Relaxed structures from a DFT study of interstitial H in amorphous In-Zn oxide (In:Zn = 1:2)

They can include metastable forms and reference structures, such as a clean host or a free molecule. Learned potentials proposed many of the starting structures, and made any amorphous part.

A periodic cell (HIn24O84Zn48, charge +1), relaxed in r2SCAN:
157
Lattice="12.4766 0 0 0 12.4766 0 0 0 12.4766" pbc="T T T"
O 9.516 9.146 0.123
O 8.709 0.553 0.2
O 2.706 9.82 0.236
O 11.238 11.409 0.168
In 0.768 10.546 0.425
In 6.574 12.471 0.588
O 11.885 6.485 0.686
In 7.295 9.192 0.805
O 11.692 2.152 0.888
Zn 10.476 5.155 1.034
O 9.174 6.527 0.974
Zn 9.306 2.264 1.128
O 5.18 9.297 1.223
O 1.571 4.401 1.27
In 7.336 5.642 1.343
Zn 10.755 8.05 1.284
O 4.48 12.238 1.343
In 9.673 11.579 1.524
O 4.429 3.043 1.641
In 3.508 5.046 1.698
O 2.855 7.1 1.733
O 0.065 8.965 1.662
Zn 3.715 10.499 1.805
Zn 0.865 7.067 1.869
O 8.059 3.695 1.989
O 5.42 5.851 2.014
O 7.773 10.89 1.99
In 0.058 3.502 2.227
O 0.881 11.627 2.549
O 9.891 0.999 2.631
O 6.7 1.076 2.563
Zn 6.204 2.994 2.552
In 4.884 7.769 2.599
O 7.07 8.133 2.817
O 10.891 4.581 2.878
Zn 3.092 2.39 3.085
In 11.869 0.5 3.195
Zn 5.208 0.053 3.265
O 1.012 2.033 3.324
O 10.397 7.808 3.265
Zn 0.042 9.933 3.359
O 10.759 10.94 3.358
O 3.205 9.964 3.618
Zn 8.205 1.019 3.734
Zn 8.979 4.054 3.671
O 3.12 4.264 3.735
H 10.523 8.684 3.66
Zn 7.231 9.992 3.672
O 0.784 6.762 3.789
Zn 8.492 7.445 3.931
O 3.566 0.755 4.035
Zn 2.238 11.735 3.955
O 6.304 4.032 4.166
O 4.095 7.043 4.368
Zn 2.281 8.204 4.441
In 11.299 6.119 4.47
O 5.923 11.094 4.498
Zn 4.772 5.026 4.561
Zn 1.711 5.242 4.557
O 9.102 5.761 4.673
O 8.69 2.61 4.91
O 8.504 9.175 4.949
Zn 9.631 10.803 4.957
O 0.697 9.381 5.094
Zn 0.678 2.498 5.216
Zn 4.427 10.157 5.237
O 11.709 1.083 5.264
O 12.449 4.361 5.262
O 8.49 12.342 5.303
Zn 6.798 2.972 5.668
Zn 9.839 1.358 5.795
O 1.739 12.033 5.886
O 5.809 1.393 6.055
In 3.763 0.957 6.171
O 2.297 2.542 6.298
O 2.285 5.972 6.251
O 3.378 8.905 6.27
Zn 4.282 6.918 6.353
O 11.413 7.114 6.368
Zn 11.593 9.03 6.364
Zn 8.505 5.281 6.46
In 6.668 12.02 6.519
Zn 12.278 12.11 6.464
O 4.727 4.957 6.626
O 10.827 10.795 6.56
Zn 7.708 8.748 6.657
O 4.51 11.49 6.795
In 1.87 10.209 6.928
Zn 11.754 4.221 7.042
Zn 2.948 4.266 7.009
O 5.914 7.914 7.172
O 7.36 3.926 7.308
In 0.967 7.003 7.378
O 8.58 7.061 7.407
O 7.859 10.52 7.511
O 9.964 4.456 7.609
O 9.756 1.085 7.716
Zn 1.476 1.476 7.855
O 0.438 8.951 7.901
Zn 9.54 11.542 7.882
Zn 8.838 2.862 8.074
O 0.049 2.786 8.158
Zn 4.328 8.721 8.167
Zn 5.689 4.372 8.252
O 0.264 -0.001 8.385
O 3.3 1.075 8.369
O 12.3 5.702 8.526
In 10.279 6.431 8.547
O 2.798 7.541 8.544
Zn 11.345 1.348 8.809
O 6.418 12.376 8.824
In 7.01 7.116 8.856
O 2.454 10.526 8.948
In 4.298 11.723 8.948
O 2.672 4.327 9.005
Zn 0.753 4.173 9.314
O 5.269 9.794 9.414
O 5.451 5.944 9.516
Zn 3.507 2.579 9.554
O 5.379 3.085 9.682
Zn 1.427 8.803 9.702
In 7.29 10.538 9.665
Zn 6.459 1.469 9.873
O 8.353 2.246 9.879
O 8.042 8.589 9.902
O 9.408 11.34 9.9
O 8.566 5.767 9.955
In 3.283 6.177 10.03
Zn 1.126 11.611 9.955
O 10.795 7.542 10.375
O 11.097 1.426 10.694
Zn 9.266 0.69 10.824
O 0.207 9.983 10.786
In 8.114 3.98 10.936
O 1.55 7.23 10.95
In 10.631 9.971 10.972
O 4.195 11.82 11
O 0.247 4.412 11.136
Zn 12.295 6.463 11.251
O 4.239 7.771 11.289
In 8.916 7.325 11.411
O 3.028 2.279 11.465
Zn 5.548 6.334 11.549
In 4.649 9.849 11.525
Zn 11.381 3.137 11.56
O 6.232 1.59 11.816
O 6.726 10.668 11.792
O 1.355 12.347 11.804
Zn 1.938 3.825 11.948
O 3.682 5 11.879
In 4.946 3.185 11.99
O 6.547 4.63 12.084
Zn 3.243 0.431 12.223
Zn 12.138 0.672 12.191
O 9.721 3.795 12.273
O 6.992 7.349 12.344
Zn 2.661 7.859 12.453

A periodic cell (HIn24O84Zn48, charge +1), relaxed in HSE06:
157
Lattice="12.4766 0 0 0 12.4766 0 0 0 12.4766" pbc="T T T"
O 9.526 9.131 0.088
O 8.703 0.566 0.218
O 2.694 9.818 0.24
O 11.224 11.428 0.21
In 0.766 10.551 0.43
In 6.572 12.47 0.594
O 11.9 6.478 0.696
In 7.285 9.184 0.791
O 11.661 2.188 0.87
Zn 10.468 5.168 1.041
O 9.166 6.533 0.952
Zn 9.331 2.281 1.127
O 5.174 9.266 1.218
O 1.602 4.318 1.285
In 7.342 5.64 1.312
Zn 10.76 8.043 1.269
O 4.496 12.217 1.347
O 4.439 3.048 1.633
In 9.662 11.614 1.559
In 3.513 5.035 1.689
O 2.855 7.076 1.714
O 0.062 8.98 1.652
Zn 3.722 10.478 1.802
Zn 0.867 7.087 1.879
O 8.074 3.715 1.986
O 5.429 5.841 1.978
O 7.786 10.867 1.972
In 0.05 3.488 2.22
Zn 6.216 2.996 2.542
O 9.913 1.005 2.648
O 6.708 1.071 2.564
In 4.9 7.738 2.582
O 0.864 11.637 2.574
O 7.07 8.127 2.803
O 10.909 4.583 2.872
Zn 3.081 2.399 3.082
In 11.863 0.482 3.247
Zn 5.206 0.057 3.267
O 0.979 2.027 3.325
O 10.402 7.821 3.256
Zn 0.031 9.936 3.356
O 10.742 10.941 3.374
H 10.504 8.7 3.638
O 3.204 9.989 3.625
Zn 8.208 1.029 3.745
Zn 8.979 4.061 3.68
O 3.12 4.272 3.725
Zn 7.22 9.982 3.659
O 0.782 6.77 3.788
Zn 8.504 7.455 3.924
O 3.565 0.766 4.045
Zn 2.232 11.744 3.977
O 6.303 4.021 4.162
O 4.114 7.056 4.355
Zn 2.298 8.223 4.45
Zn 1.711 5.253 4.55
In 11.309 6.122 4.462
O 5.931 11.095 4.5
Zn 4.767 5.006 4.568
O 9.117 5.768 4.67
O 8.698 2.61 4.914
O 8.487 9.174 4.95
Zn 9.619 10.796 4.982
O 0.705 9.391 5.091
Zn 0.68 2.499 5.218
Zn 4.425 10.171 5.235
O 11.71 1.072 5.29
O 12.449 4.358 5.252
O 8.486 12.345 5.313
Zn 6.801 2.973 5.67
Zn 9.835 1.351 5.809
O 1.731 12.015 5.914
O 5.814 1.388 6.065
In 3.777 0.964 6.175
O 2.287 5.975 6.242
O 2.31 2.533 6.292
Zn 4.292 6.916 6.346
O 11.435 7.108 6.343
O 3.386 8.909 6.273
Zn 11.614 9.024 6.361
Zn 8.522 5.293 6.465
In 6.66 12.02 6.518
Zn 12.268 12.092 6.489
O 4.724 4.953 6.62
O 10.816 10.78 6.58
Zn 7.719 8.753 6.673
O 4.511 11.501 6.794
In 1.883 10.196 6.934
Zn 11.759 4.229 7.037
Zn 2.944 4.271 7.009
O 5.922 7.907 7.186
O 7.362 3.937 7.3
In 0.974 6.995 7.366
O 8.597 7.063 7.422
O 7.846 10.535 7.516
O 9.968 4.455 7.62
O 9.755 1.096 7.731
Zn 1.482 1.457 7.839
O 0.459 8.936 7.89
Zn 9.526 11.552 7.893
O 0.064 2.785 8.142
Zn 8.827 2.871 8.08
Zn 4.333 8.708 8.179
Zn 5.695 4.382 8.252
O 0.263 0.002 8.401
O 3.306 1.073 8.367
O 12.31 5.689 8.485
O 2.805 7.521 8.531
In 10.279 6.4 8.559
Zn 11.358 1.363 8.812
O 6.403 12.369 8.837
In 7.02 7.115 8.856
O 2.444 10.52 8.947
In 4.29 11.719 8.943
O 2.682 4.329 9.006
Zn 0.763 4.178 9.296
O 5.261 9.804 9.415
O 5.454 5.959 9.511
Zn 3.519 2.579 9.553
O 5.382 3.092 9.683
Zn 1.399 8.8 9.702
In 7.271 10.537 9.666
Zn 6.45 1.472 9.877
O 8.336 2.269 9.891
O 8.53 5.77 9.948
O 8.029 8.596 9.892
O 9.379 11.361 9.918
In 3.287 6.181 10.024
Zn 1.124 11.603 9.963
O 10.794 7.431 10.364
O 11.093 1.427 10.696
Zn 9.253 0.723 10.836
O 0.164 9.992 10.798
In 8.113 4.001 10.933
O 1.555 7.231 10.938
In 10.609 10.078 11.029
O 4.155 11.79 10.987
O 0.266 4.393 11.121
Zn 12.307 6.441 11.259
O 4.244 7.779 11.274
In 8.925 7.336 11.386
O 3.046 2.273 11.462
Zn 11.371 3.15 11.545
Zn 5.55 6.335 11.541
In 4.643 9.848 11.52
O 6.194 1.562 11.818
O 6.711 10.665 11.797
O 1.337 12.343 11.824
Zn 1.951 3.817 11.944
O 3.687 5 11.867
In 4.949 3.182 11.989
O 6.548 4.617 12.079
Zn 3.246 0.423 12.215
Zn 12.127 0.688 12.209
O 9.716 3.821 12.252
O 7.005 7.35 12.324
Zn 2.677 7.858 12.442

A periodic cell (HIn24O84Zn48, net moment 1 μB), relaxed in r2SCAN:
157
Lattice="12.4766 0 0 0 12.4766 0 0 0 12.4766" pbc="T T T"
O 8.714 0.56 0.209
O 9.496 9.249 0.232
O 2.745 9.835 0.242
O 11.252 11.448 0.237
O 11.958 6.544 0.521
In 0.798 10.587 0.547
In 6.596 0.03 0.606
In 7.294 9.207 0.844
Zn 10.58 5.205 0.876
O 9.249 6.568 0.926
O 11.708 2.177 0.97
Zn 9.342 2.289 1.172
O 5.196 9.247 1.342
O 1.548 4.421 1.374
In 7.381 5.766 1.43
Zn 10.76 8.028 1.359
O 4.506 12.226 1.356
In 9.632 11.546 1.536
O 4.446 3.068 1.691
O 0.118 8.925 1.651
In 3.505 5.062 1.772
Zn 0.884 7.023 1.836
O 2.886 7.125 1.755
Zn 3.739 10.473 1.843
O 8.051 3.776 2.028
O 5.427 5.864 2.099
O 7.71 10.915 2.053
In 0.034 3.517 2.41
O 0.911 11.616 2.504
O 9.881 1.007 2.636
O 6.716 1.139 2.579
Zn 6.237 3.073 2.595
O 10.846 4.694 2.728
In 4.914 7.75 2.776
O 7.235 8.019 2.755
In 11.881 0.431 3.141
Zn 3.082 2.35 3.063
Zn 5.207 0.125 3.235
O 1.073 1.933 3.267
O 10.671 7.938 3.361
Zn 12.082 9.542 3.445
O 10.731 11.001 3.369
Zn 9.087 4.115 3.651
O 3.22 9.95 3.658
Zn 7.114 9.941 3.697
Zn 8.228 1.044 3.752
O 3.091 4.218 3.796
O 0.895 6.731 3.815
Zn 8.805 7.646 3.876
O 3.562 0.717 4.048
Zn 2.176 11.666 3.957
O 6.263 4.027 4.259
In 11.339 6.2 4.398
Zn 2.232 8.259 4.383
O 3.968 6.926 4.518
H 5.615 8.925 4.467
O 5.961 11.269 4.511
Zn 1.656 5.139 4.631
Zn 4.7 4.938 4.669
O 9.176 5.835 4.655
O 12.319 4.094 4.81
O 8.752 2.667 4.906
O 8.447 9.258 4.973
Zn 9.632 10.816 4.975
O 0.678 9.362 5.118
O 11.736 1.006 5.238
Zn 0.769 2.329 5.163
Zn 4.554 10.143 5.237
O 8.528 12.397 5.346
Zn 6.901 2.996 5.715
Zn 9.898 1.396 5.789
O 1.744 12.011 5.899
In 3.812 0.935 6.165
O 5.85 1.46 6.159
O 2.326 2.452 6.289
O 3.453 8.978 6.309
Zn 8.634 5.344 6.432
Zn 11.632 8.97 6.404
Zn 4.406 6.94 6.468
O 11.491 7.038 6.468
Zn 12.279 12.069 6.479
O 1.374 5.22 6.571
O 10.84 10.741 6.601
In 6.727 12.087 6.574
O 4.589 4.948 6.705
Zn 7.735 8.778 6.69
Zn 11.942 4.208 6.754
O 4.566 11.497 6.807
In 1.899 10.21 6.932
Zn 2.892 4.159 7.154
O 5.981 7.925 7.228
O 7.455 4.034 7.332
O 8.641 7.106 7.432
O 10.18 4.513 7.519
O 7.887 10.557 7.548
In 1.011 6.95 7.556
O 9.808 1.129 7.72
Zn 1.489 1.475 7.856
O 0.537 8.923 7.95
Zn 9.583 11.569 7.918
O 0.066 2.839 8.086
Zn 8.981 2.976 8.087
O 3.083 7.205 8.196
Zn 4.352 8.774 8.183
Zn 5.723 4.356 8.251
O 0.282 0.021 8.406
O 3.31 1.086 8.404
In 10.346 6.491 8.545
Zn 11.386 1.409 8.827
In 7.072 7.086 8.882
O 6.442 12.41 8.866
O 2.464 10.526 8.978
In 4.315 11.758 8.97
O 2.639 4.282 9.134
O 12.329 5.998 9.053
Zn 0.664 4.209 9.298
O 5.263 9.846 9.427
Zn 3.51 2.555 9.643
O 5.531 5.905 9.557
O 5.383 3.093 9.689
In 7.302 10.57 9.694
Zn 1.353 8.956 9.793
Zn 6.509 1.521 9.889
O 8.4 2.323 9.866
O 7.968 8.611 9.946
O 9.412 11.375 9.934
O 8.679 5.798 9.979
In 3.355 6.159 10.009
Zn 1.156 11.698 10.013
O 10.748 7.828 10.382
O 11.143 1.429 10.717
Zn 9.298 0.74 10.842
O 1.676 7.341 10.838
O 0.218 10.109 10.86
In 8.137 4.031 10.979
In 10.64 10.006 11.036
O 4.197 11.858 11.02
Zn 12.364 6.545 11.082
O 0.317 4.338 11.17
O 4.294 7.797 11.254
In 8.941 7.409 11.429
In 4.655 9.884 11.545
O 3.084 2.301 11.561
Zn 11.438 3.125 11.636
Zn 5.57 6.349 11.599
O 6.269 1.634 11.835
O 6.704 10.682 11.829
O 3.707 5.044 11.932
O 1.383 12.395 11.861
In 4.984 3.231 12.043
Zn 1.953 3.829 12.044
O 6.585 4.673 12.15
Zn 3.262 0.448 12.282
Zn 12.155 0.694 12.272
O 9.739 3.767 12.285
O 7.016 7.366 12.367
Zn 2.737 7.866 12.459

A periodic cell (HIn24O84Zn48, net moment 1 μB), relaxed in HSE06:
157
Lattice="12.4766 0 0 0 12.4766 0 0 0 12.4766" pbc="T T T"
O 8.714 0.595 0.186
O 9.512 9.232 0.197
O 2.716 9.844 0.205
O 11.241 11.458 0.212
In 0.782 10.616 0.539
In 6.592 0.007 0.619
O 12.019 6.578 0.552
In 7.322 9.234 0.796
O 11.718 2.211 0.933
Zn 10.641 5.235 0.878
O 9.278 6.567 0.91
Zn 9.361 2.31 1.122
O 5.196 9.297 1.216
In 7.482 5.65 1.336
Zn 10.781 8.042 1.331
O 1.583 4.398 1.399
O 4.508 12.232 1.364
In 9.64 11.614 1.502
O 4.456 3.108 1.716
O 5.452 5.946 1.725
O 0.125 8.975 1.675
In 3.507 5.059 1.794
O 2.935 7.131 1.773
Zn 3.721 10.491 1.783
Zn 0.909 7.106 1.901
O 8.085 3.739 2.01
O 7.729 10.957 1.974
In 0.036 3.518 2.375
O 0.901 11.704 2.459
O 9.906 1.045 2.602
O 6.713 1.111 2.589
Zn 6.256 3.028 2.589
In 4.994 7.771 2.573
O 10.882 4.709 2.732
O 7.159 8.165 2.787
In 11.866 0.453 3.139
Zn 3.087 2.414 3.107
Zn 5.216 0.085 3.264
O 1.075 1.987 3.281
O 10.65 7.921 3.334
O 10.674 11.051 3.346
Zn 11.953 9.566 3.431
Zn 9.112 4.123 3.649
O 3.167 9.984 3.597
Zn 8.257 1.046 3.716
Zn 7.22 10.026 3.661
O 3.151 4.354 3.829
O 0.959 6.857 3.893
Zn 8.765 7.644 3.85
Zn 2.148 11.767 3.924
O 3.58 0.756 4.057
O 6.334 4.06 4.199
In 11.339 6.23 4.409
Zn 2.034 8.517 4.429
O 4.628 7 4.502
O 5.914 11.121 4.509
O 9.177 5.848 4.646
Zn 1.651 5.194 4.661
O 12.329 4.183 4.845
Zn 4.791 4.932 4.751
O 8.773 2.655 4.869
O 8.467 9.25 4.971
Zn 9.63 10.827 4.994
O 0.496 9.544 5.128
O 11.709 1.021 5.212
Zn 0.709 2.371 5.162
H 5.154 7.469 5.167
Zn 4.356 10.262 5.201
O 8.491 12.389 5.319
Zn 6.923 2.958 5.646
Zn 9.868 1.374 5.787
O 1.728 12.046 5.888
O 5.852 1.433 6.118
In 3.816 0.962 6.17
O 3.254 9.009 6.189
O 2.293 2.425 6.26
Zn 8.66 5.355 6.441
Zn 12.235 12.064 6.429
O 11.501 7.04 6.471
Zn 11.587 8.979 6.454
In 6.688 12.043 6.52
O 1.43 5.258 6.599
O 10.789 10.757 6.631
O 4.601 4.652 6.705
Zn 7.778 8.771 6.697
Zn 11.959 4.268 6.797
O 4.533 11.513 6.822
In 1.823 10.289 6.98
O 5.959 7.909 7.147
Zn 2.825 4.067 7.197
O 7.496 3.973 7.273
Zn 4.641 6.443 7.321
O 10.185 4.536 7.549
O 8.629 7.105 7.456
O 7.848 10.559 7.533
In 1.038 6.973 7.571
O 9.819 1.135 7.715
Zn 1.481 1.436 7.822
Zn 4.342 8.892 7.931
Zn 9.546 11.581 7.934
O 0.531 8.926 7.956
O 0.098 2.859 8.091
Zn 9.004 2.96 8.076
Zn 5.835 4.131 8.264
O 3.088 7.245 8.264
O 0.273 0.001 8.374
O 3.309 1.109 8.399
In 10.356 6.503 8.554
Zn 11.414 1.417 8.802
In 7.08 7.111 8.931
O 6.418 12.403 8.864
O 12.343 6.008 9.038
O 2.448 10.552 8.98
In 4.305 11.775 8.972
O 2.662 4.303 9.171
O 5.451 5.902 9.193
Zn 0.688 4.231 9.316
O 5.224 9.819 9.358
Zn 3.498 2.554 9.673
In 7.266 10.574 9.668
O 5.383 3.039 9.75
Zn 1.355 8.972 9.805
O 8.391 2.325 9.861
O 7.967 8.634 9.941
O 9.393 11.368 9.931
Zn 6.523 1.47 9.952
O 8.663 5.825 9.963
Zn 1.133 11.703 10.015
In 3.392 6.17 10.076
O 10.749 7.817 10.371
O 11.15 1.441 10.691
Zn 9.313 0.733 10.822
O 1.69 7.35 10.846
In 8.176 4.048 10.931
O 0.199 10.113 10.862
In 10.63 10.014 11.015
O 4.185 11.832 11.009
Zn 12.384 6.551 11.09
O 0.327 4.36 11.186
O 4.318 7.76 11.287
In 8.954 7.419 11.416
In 4.66 9.868 11.489
O 3.1 2.307 11.591
Zn 11.432 3.137 11.598
O 6.701 10.687 11.785
O 6.238 1.601 11.878
O 3.727 5.04 11.944
O 1.378 12.404 11.853
In 5.001 3.219 12.057
Zn 1.953 3.819 12.06
O 6.604 4.659 12.071
Zn 5.427 6.376 12.054
Zn 3.269 0.437 12.28
Zn 12.151 0.706 12.257
O 9.756 3.827 12.255
O 7.064 7.378 12.363
Zn 2.71 7.898 12.464

A periodic cell (HIn24O84Zn48, charge -1), relaxed in r2SCAN:
157
Lattice="12.4766 0 0 0 12.4766 0 0 0 12.4766" pbc="T T T"
Zn 2.75 7.858 0
O 8.701 0.533 0.211
O 9.503 9.268 0.232
O 2.758 9.832 0.246
O 11.255 11.45 0.239
O 11.992 6.528 0.514
In 0.81 10.585 0.548
In 6.581 0.015 0.609
O 9.3 6.542 0.799
Zn 10.612 5.179 0.854
In 7.31 9.168 0.868
O 11.732 2.156 0.997
Zn 9.293 2.282 1.184
Zn 10.751 8 1.339
O 5.217 9.198 1.344
O 1.564 4.381 1.383
In 7.406 5.844 1.443
O 4.511 12.207 1.373
In 9.622 11.518 1.531
O 0.099 8.931 1.637
O 4.444 3.079 1.698
In 3.495 5.085 1.793
Zn 0.882 7.044 1.839
O 2.86 7.133 1.771
Zn 3.772 10.43 1.855
O 8.049 3.819 2.024
O 5.406 5.869 2.083
O 7.698 10.882 2.082
In 0.039 3.522 2.432
O 0.896 11.629 2.491
O 9.857 0.999 2.629
O 6.722 1.168 2.559
Zn 6.241 3.113 2.586
O 7.364 7.77 2.602
O 10.844 4.696 2.72
In 5.013 7.737 2.884
In 11.864 0.443 3.121
Zn 3.071 2.355 3.052
Zn 5.203 0.169 3.249
O 1.064 1.922 3.275
O 10.678 7.934 3.35
Zn 12.078 9.536 3.44
O 10.724 10.999 3.364
Zn 9.081 4.125 3.647
O 3.182 9.977 3.657
Zn 8.209 1.039 3.757
O 3.071 4.194 3.806
O 0.869 6.727 3.815
Zn 7.065 10.039 3.757
Zn 8.813 7.652 3.867
Zn 2.164 11.69 3.946
O 3.546 0.743 4.062
O 6.257 4.042 4.269
H 5.667 8.897 4.261
In 11.339 6.197 4.4
Zn 2.244 8.248 4.383
O 3.865 6.861 4.546
Zn 1.677 5.172 4.643
O 5.94 11.378 4.575
Zn 4.671 4.909 4.694
O 9.195 5.832 4.665
O 12.325 4.092 4.807
O 8.742 2.674 4.903
O 8.411 9.262 4.937
Zn 9.622 10.814 4.967
O 0.678 9.36 5.109
O 11.725 1.008 5.231
Zn 0.772 2.322 5.166
Zn 4.532 10.161 5.178
O 8.534 12.403 5.351
Zn 6.892 3.004 5.72
Zn 9.891 1.404 5.786
O 1.724 12.02 5.898
In 3.805 0.937 6.182
O 5.831 1.504 6.245
O 2.313 2.448 6.311
O 3.465 8.984 6.304
Zn 8.634 5.34 6.43
Zn 11.653 8.979 6.405
Zn 4.378 6.934 6.46
O 11.495 7.045 6.484
Zn 12.267 12.064 6.471
O 1.364 5.219 6.584
O 10.825 10.737 6.595
In 6.696 12.1 6.565
O 4.582 4.93 6.727
Zn 7.72 8.782 6.674
Zn 11.949 4.204 6.751
In 1.93 10.223 6.928
O 4.533 11.517 6.856
Zn 2.882 4.153 7.17
O 5.979 7.908 7.212
O 7.458 4.042 7.34
O 8.641 7.11 7.409
O 10.187 4.513 7.513
O 7.867 10.565 7.529
In 1.023 6.957 7.569
O 9.798 1.138 7.722
Zn 1.475 1.469 7.869
O 0.556 8.935 7.944
Zn 9.559 11.578 7.902
O 0.054 2.838 8.097
Zn 8.98 2.986 8.098
Zn 4.372 8.792 8.149
O 3.091 7.206 8.2
Zn 5.721 4.344 8.26
O 0.261 0.015 8.405
O 3.284 1.087 8.442
In 10.356 6.504 8.517
Zn 11.373 1.406 8.833
In 7.071 7.076 8.865
O 6.451 12.412 8.89
O 2.461 10.54 8.989
In 4.317 11.764 8.996
O 2.632 4.283 9.148
O 12.332 5.999 9.061
Zn 0.657 4.208 9.306
O 5.266 9.835 9.434
O 5.539 5.9 9.559
Zn 3.507 2.56 9.663
O 5.382 3.092 9.705
In 7.302 10.571 9.693
Zn 1.375 8.97 9.794
Zn 6.515 1.527 9.905
O 8.404 2.338 9.881
O 8.695 5.793 9.946
O 8.001 8.62 9.876
O 9.413 11.383 9.925
In 3.362 6.164 10.013
Zn 1.149 11.706 10.01
O 10.768 7.854 10.355
O 11.146 1.41 10.726
Zn 9.293 0.742 10.849
O 1.682 7.352 10.836
O 0.225 10.114 10.862
In 8.15 4.053 10.997
In 10.648 10.024 11.034
O 4.23 11.844 11.047
Zn 12.37 6.562 11.076
O 0.319 4.317 11.179
O 4.294 7.784 11.26
In 8.952 7.429 11.373
O 3.097 2.29 11.58
Zn 5.57 6.338 11.612
In 4.682 9.86 11.563
Zn 11.453 3.097 11.659
O 6.271 1.634 11.85
O 6.728 10.661 11.84
O 3.701 5.041 11.93
O 1.396 12.394 11.858
Zn 1.963 3.821 12.05
In 4.992 3.237 12.062
O 6.593 4.678 12.166
Zn 3.276 0.433 12.296
Zn 12.168 0.685 12.285
O 9.745 3.721 12.294
O 7.035 7.383 12.284

A periodic cell (HIn24O84Zn48, charge -1), relaxed in HSE06:
157
Lattice="12.4766 0 0 0 12.4766 0 0 0 12.4766" pbc="T T T"
O 8.698 0.535 0.219
O 9.492 9.249 0.205
O 2.754 9.832 0.248
O 11.239 11.436 0.245
O 11.99 6.517 0.516
In 6.582 0.016 0.615
In 0.808 10.59 0.552
O 9.289 6.539 0.775
Zn 10.595 5.183 0.871
In 7.299 9.163 0.858
O 11.694 2.175 0.961
Zn 9.342 2.282 1.17
Zn 10.741 7.993 1.325
O 1.612 4.275 1.393
In 7.408 5.838 1.424
O 5.225 9.168 1.369
O 4.526 12.19 1.371
In 9.624 11.534 1.54
O 0.084 8.944 1.622
O 4.454 3.097 1.696
O 2.817 7.098 1.74
In 3.495 5.091 1.793
Zn 0.859 7.062 1.849
Zn 3.788 10.406 1.849
O 8.066 3.836 2.024
O 5.405 5.878 2.051
O 7.719 10.863 2.067
In 0.032 3.494 2.39
O 0.882 11.638 2.495
O 9.882 0.987 2.632
O 6.726 1.162 2.557
Zn 6.256 3.115 2.579
O 7.38 7.742 2.591
O 10.872 4.679 2.723
In 5.091 7.722 2.907
Zn 3.048 2.379 3.049
Zn 5.194 0.179 3.247
In 11.856 0.41 3.176
O 1.018 1.92 3.282
O 10.682 7.91 3.339
Zn 12.065 9.52 3.434
O 10.713 10.989 3.373
Zn 9.089 4.125 3.655
O 3.185 9.992 3.657
Zn 8.219 1.043 3.751
O 3.062 4.211 3.807
O 0.862 6.726 3.82
Zn 7.083 10.069 3.759
Zn 8.82 7.647 3.871
Zn 2.162 11.693 3.948
O 3.537 0.763 4.06
O 6.249 4.037 4.264
H 5.702 8.894 4.276
In 11.344 6.193 4.407
Zn 2.262 8.251 4.372
O 3.906 6.88 4.53
Zn 1.651 5.165 4.645
O 5.938 11.385 4.575
Zn 4.665 4.903 4.696
O 9.213 5.827 4.675
O 12.305 4.109 4.846
O 8.743 2.664 4.899
O 8.41 9.257 4.938
Zn 9.622 10.809 4.989
O 0.679 9.351 5.098
Zn 0.746 2.339 5.17
Zn 4.529 10.165 5.167
O 11.716 0.995 5.255
O 8.525 12.397 5.351
Zn 6.891 3.006 5.714
Zn 9.876 1.39 5.8
O 1.712 11.995 5.905
In 3.81 0.947 6.174
O 5.83 1.498 6.236
O 2.311 2.439 6.301
O 3.474 8.988 6.306
Zn 8.651 5.353 6.449
Zn 11.676 8.971 6.406
Zn 4.384 6.934 6.46
O 11.498 7.035 6.491
Zn 12.264 12.053 6.493
O 1.379 5.237 6.59
O 10.821 10.725 6.613
In 6.684 12.102 6.559
O 4.579 4.931 6.724
Zn 7.72 8.79 6.681
Zn 11.943 4.232 6.782
In 1.943 10.212 6.925
O 4.529 11.534 6.85
Zn 2.879 4.152 7.167
O 5.984 7.906 7.221
O 7.457 4.044 7.33
O 8.645 7.119 7.43
O 7.85 10.581 7.529
O 10.18 4.526 7.551
In 1.023 6.952 7.583
O 9.793 1.145 7.736
Zn 1.484 1.467 7.863
O 0.577 8.927 7.932
Zn 9.548 11.575 7.914
O 0.069 2.848 8.102
Zn 8.964 2.993 8.111
Zn 4.379 8.791 8.149
O 3.09 7.209 8.201
Zn 5.727 4.359 8.261
O 0.268 0.027 8.412
O 3.295 1.098 8.435
In 10.354 6.511 8.533
Zn 11.385 1.416 8.825
In 7.072 7.09 8.87
O 6.441 12.411 8.902
O 2.457 10.544 8.975
In 4.312 11.771 8.983
O 2.65 4.292 9.148
O 12.326 6 9.058
Zn 0.681 4.22 9.308
O 5.26 9.852 9.427
O 5.545 5.919 9.556
Zn 3.532 2.567 9.662
O 5.396 3.106 9.706
In 7.285 10.576 9.694
Zn 1.365 8.977 9.794
Zn 6.513 1.535 9.914
O 8.396 2.355 9.9
O 7.977 8.631 9.881
O 9.402 11.368 9.937
O 8.686 5.805 9.951
In 3.373 6.173 10.005
Zn 1.151 11.699 10.016
O 10.751 7.856 10.343
O 11.141 1.407 10.717
O 1.689 7.35 10.818
Zn 9.293 0.74 10.852
O 0.209 10.116 10.865
In 8.159 4.074 10.996
In 10.64 10.021 11.039
O 4.188 11.823 11.023
Zn 12.384 6.556 11.082
O 0.333 4.311 11.177
O 4.298 7.801 11.246
In 8.942 7.439 11.365
In 4.67 9.868 11.545
O 3.121 2.288 11.572
Zn 11.446 3.103 11.626
Zn 5.563 6.338 11.62
O 6.7 10.66 11.847
O 6.234 1.61 11.854
O 3.718 5.048 11.914
O 1.379 12.391 11.874
Zn 1.983 3.817 12.036
In 4.998 3.239 12.069
O 6.601 4.666 12.161
Zn 3.276 0.429 12.284
Zn 12.142 0.675 12.288
O 9.749 3.74 12.273
O 7.034 7.383 12.28
Zn 2.764 7.859 12.468
